Relaxed structures from a DFT study of the aqueous equilibrium [MoO3(C2O4)(H2O)]²⁻ + C2H2O4 ⇌ [MoO2(C2O4)2]²⁻ + 2 H2O; ligand, in any protonation state: oxalate

They can include metastable forms and fragments. Learned potentials proposed many of the starting structures.

A dissolved species (4 C, 1 Mo and 10 O atoms, charge -2, singlet), relaxed in B3LYP-D4 in a continuum of water:
15
pbc="F F F"
Mo -1.28 0.067 0.202
O -1.114 -1.357 -1.226
C -0.163 -2.257 -1.225
O -0.048 -3.135 -2.06
C 0.822 -2.095 -0.029
O 1.776 -2.858 0.098
O 0.496 -1.124 0.739
O 0.354 1.083 -0.875
C 1.001 1.999 -0.259
O 1.948 2.656 -0.682
C 0.451 2.245 1.178
O 0.904 3.094 1.922
O -0.54 1.447 1.485
O -2.176 -0.717 1.42
O -2.432 0.952 -0.688

A dissolved species (4 C, 2 H, 1 Mo and 11 O atoms, charge -2, singlet), relaxed in B3LYP-D4 in a continuum of water:
18
pbc="F F F"
Mo 1.084 1.613 0.319
O -0.329 1.417 -1.346
C 0.034 0.787 -2.402
O -0.644 0.587 -3.407
C 1.5 0.269 -2.314
O 2.07 0.556 -1.186
O 2.029 -0.336 -3.236
O -0.447 -3.261 0.402
C -1.084 -2.486 1.081
O -2.125 -2.862 1.808
C -0.766 -0.966 1.187
O 0.214 -0.559 0.518
O -1.523 -0.302 1.928
O 1.592 3.173 -0.14
O 2.249 1.08 1.459
O -0.429 2.066 1.355
H -2.478 -2.067 2.265
H -0.948 1.292 1.708

A dissolved species with 12 outer waters (4 C, 24 H, 1 Mo and 22 O atoms, charge -2, singlet), relaxed in B3LYP-D4 in a continuum of water:
51
pbc="F F F"
Mo -0.94 0.887 0.064
O -0.786 -0.286 -1.57
C 0.081 -1.26 -1.68
O 0.175 -1.996 -2.645
C 1.003 -1.379 -0.438
O 1.874 -2.252 -0.392
O 0.74 -0.507 0.454
O 0.835 1.939 -0.767
C 1.48 2.699 0.019
O 2.465 3.394 -0.255
C 0.894 2.72 1.457
O 1.372 3.394 2.352
O -0.152 1.951 1.592
O -1.96 -0.013 1.079
O -1.954 2.025 -0.694
O 3.115 3.666 -2.967
H 2.897 3.56 -2.014
H 3.702 4.436 -2.999
O -1.459 -3.139 0.051
H -0.772 -3.797 -0.188
H -1.464 -3.095 1.036
O 0.86 -1.448 3.112
H 1.569 -2.106 2.925
H 0.803 -0.962 2.264
O -3.639 -3.004 -1.523
H -4.104 -3.852 -1.483
H -2.87 -3.099 -0.9
O 1.349 6.025 -0.227
H 1.526 6.515 0.591
H 1.917 5.232 -0.169
O -1.256 4.935 -0.031
H -1.248 4.014 -0.337
H -0.331 5.254 -0.121
O -2.376 -2.458 -3.92
H -1.455 -2.352 -3.612
H -2.869 -2.701 -3.099
O -2.645 0.334 -3.764
H -2.036 0.393 -3.008
H -2.659 -0.634 -3.938
O 0.695 -4.805 -0.679
H 0.604 -5.113 -1.594
H 1.251 -4.002 -0.74
O -1.437 -2.911 2.803
H -0.604 -2.4 2.979
H -1.31 -3.76 3.253
O 2.807 -3.167 2.08
H 2.533 -2.855 1.188
H 2.562 -4.104 2.1
O 0.108 3.115 4.88
H 0.561 3.74 5.464
H 0.548 3.229 4.01

A dissolved species with 12 outer waters (4 C, 24 H, 1 Mo and 22 O atoms, charge -2, singlet), relaxed in B3LYP-D4 in a continuum of water:
51
pbc="F F F"
Mo -1.281 0.737 -0.197
O -0.905 -0.691 -1.563
C 0.005 -1.618 -1.401
O 0.283 -2.449 -2.243
C 0.71 -1.513 -0.02
O 1.595 -2.307 0.302
O 0.273 -0.539 0.676
O 0.574 1.655 -0.924
C 1.109 2.568 -0.216
O 2.146 3.183 -0.469
C 0.295 2.87 1.074
O 0.598 3.733 1.876
O -0.749 2.093 1.196
O -2.45 0.024 0.823
O -2.181 1.688 -1.294
O -4.959 1.857 -1.814
H -5.244 2.779 -1.721
H -3.985 1.888 -1.718
O 2.151 -2.602 3.037
H 1.972 -2.472 2.08
H 2.695 -3.402 3.075
O 2.101 -5.016 -0.186
H 2.077 -5.074 -1.168
H 1.956 -4.06 -0.021
O -1.85 -1.979 2.739
H -2.097 -1.188 2.219
H -2.646 -2.197 3.247
O -5.317 0.333 0.534
H -5.283 0.881 -0.281
H -4.378 0.168 0.735
O 1.842 -4.711 -2.946
H 1.228 -5.32 -3.384
H 1.306 -3.917 -2.744
O -1.102 4.427 -1.541
H -1.482 3.53 -1.53
H -1.873 5.013 -1.515
O -1.695 -3.416 0.294
H -1.239 -4.276 0.427
H -1.729 -3.006 1.183
O 2.398 5.757 2.747
H 1.969 6.613 2.592
H 1.749 5.094 2.437
O -0.361 -5.864 0.643
H 0.549 -5.628 0.324
H -0.686 -6.524 0.013
O 3.496 2.476 -2.822
H 4.287 3.035 -2.829
H 3.022 2.728 -1.998
O 4.08 4.957 0.628
H 3.604 5.341 1.395
H 3.422 4.34 0.251
